Relaxed structures from a DFT study of SiH2CH3 adsorbed on Ru/Si-terminated CsCl-type RuSi(110)

They can include metastable forms and reference structures, such as a clean host or a free molecule. Learned potentials proposed many of the starting structures, and made any amorphous part.

A slab (CH5Ru32Si33), relaxed in rev-vdW-DF2 with the first 32 atoms held:
71
Lattice="10.1525 0 0 -3.3842 9.5719 0 0 0 22.5" pbc="T T F"
Ru 0.846 1.196 6
Si 3.384 1.196 6
Ru 5.922 1.196 6
Si 8.46 1.196 6
Si 0 3.59 6
Ru 2.538 3.59 6
Si 5.076 3.59 6
Ru 7.614 3.59 6
Ru -0.846 5.982 6
Si 1.692 5.982 6
Ru 4.23 5.982 6
Si 6.768 5.982 6
Si -1.692 8.375 6
Ru 0.846 8.375 6
Si 3.384 8.375 6
Ru 5.922 8.375 6
Si 0 0 8.072
Ru 2.538 0 8.072
Si 5.076 0 8.072
Ru 7.614 0 8.072
Ru -0.846 2.393 8.072
Si 1.692 2.393 8.072
Ru 4.23 2.393 8.072
Si 6.768 2.393 8.072
Si -1.692 4.786 8.072
Ru 0.846 4.786 8.072
Si 3.384 4.786 8.072
Ru 5.922 4.786 8.072
Ru -2.538 7.179 8.072
Si 0 7.179 8.072
Ru 2.538 7.179 8.072
Si 5.076 7.179 8.072
Ru 0.844 1.204 10.089
Ru 5.925 1.199 10.084
Ru 2.5 3.616 10.128
Ru 7.621 3.592 10.088
Ru -0.806 5.955 10.129
Ru 4.223 5.993 10.109
Ru 0.857 8.373 10.108
Si 3.402 8.402 10.149
Ru 5.924 8.377 10.085
Si 3.385 1.197 10.181
Si 8.457 1.193 10.178
Si -0.016 3.566 10.184
Si 5.086 3.582 10.183
Si 1.698 5.989 10.213
Si 6.768 5.984 10.182
Si -1.703 8.383 10.183
Ru 2.521 0.028 12.126
Ru 4.236 2.367 12.123
Ru 9.288 2.373 12.127
Ru 5.951 4.78 12.127
Ru 7.592 7.174 12.124
Ru 4.213 9.547 12.115
Si 3.454 4.758 12.193
Ru 2.514 7.147 12.202
Si -0.05 7.243 12.198
Si 1.693 2.402 12.274
Si 6.752 2.378 12.267
Si -1.68 4.792 12.267
Ru 0.856 4.781 12.279
Si 5.051 7.15 12.321
Si 1.671 9.532 12.322
Si 6.76 9.553 12.27
H 0.789 4.768 14.011
Si 1.746 6.186 14.283
H 3.662 4.787 15.145
H 0.678 6.908 15.055
C 2.927 5.481 15.575
H 3.477 6.313 16.041
H 2.361 4.957 16.36

A slab (CH5Ru32Si33), relaxed in rev-vdW-DF2 with the first 32 atoms held:
71
Lattice="10.1525 0 0 -3.3842 9.5719 0 0 0 22.5" pbc="T T F"
Ru 0.846 1.196 6
Si 3.384 1.196 6
Ru 5.922 1.196 6
Si 8.46 1.196 6
Si 0 3.59 6
Ru 2.538 3.59 6
Si 5.076 3.59 6
Ru 7.614 3.59 6
Ru -0.846 5.982 6
Si 1.692 5.982 6
Ru 4.23 5.982 6
Si 6.768 5.982 6
Si -1.692 8.375 6
Ru 0.846 8.375 6
Si 3.384 8.375 6
Ru 5.922 8.375 6
Si 0 0 8.072
Ru 2.538 0 8.072
Si 5.076 0 8.072
Ru 7.614 0 8.072
Ru -0.846 2.393 8.072
Si 1.692 2.393 8.072
Ru 4.23 2.393 8.072
Si 6.768 2.393 8.072
Si -1.692 4.786 8.072
Ru 0.846 4.786 8.072
Si 3.384 4.786 8.072
Ru 5.922 4.786 8.072
Ru -2.538 7.179 8.072
Si 0 7.179 8.072
Ru 2.538 7.179 8.072
Si 5.076 7.179 8.072
Ru 0.855 1.203 10.077
Ru 5.931 1.188 10.075
Ru 7.626 3.584 10.075
Ru -0.826 5.971 10.11
Ru 0.864 8.36 10.11
Ru 5.92 8.365 10.077
Si 3.384 1.187 10.168
Si 8.466 1.193 10.165
Si -0.023 3.57 10.165
Ru 2.501 3.634 10.18
Si 5.107 3.568 10.165
Si 1.677 5.993 10.202
Ru 4.176 6.003 10.18
Si 6.777 5.985 10.168
Si -1.701 8.382 10.182
Si 3.395 8.403 10.165
Ru 2.52 0.03 12.123
Ru 4.273 2.32 12.107
Ru -0.835 2.369 12.111
Ru 6.005 4.77 12.107
Ru 7.58 7.186 12.123
Ru 4.256 9.57 12.111
Si 1.69 2.407 12.234
Si 3.602 4.632 12.232
Si -0.097 7.247 12.212
Si 5.062 7.176 12.235
Si 5.073 0.012 12.3
Si 6.782 2.384 12.262
Si 8.448 4.785 12.3
Ru 0.719 4.853 12.269
Ru 2.433 7.277 12.269
Si -3.376 9.566 12.271
Si 2.297 5.556 13.92
H 0.641 4.851 13.968
H 2.41 7.352 13.968
C 2.657 5.302 15.734
H 2.612 4.231 15.978
H 3.66 5.682 15.973
H 1.918 5.838 16.347
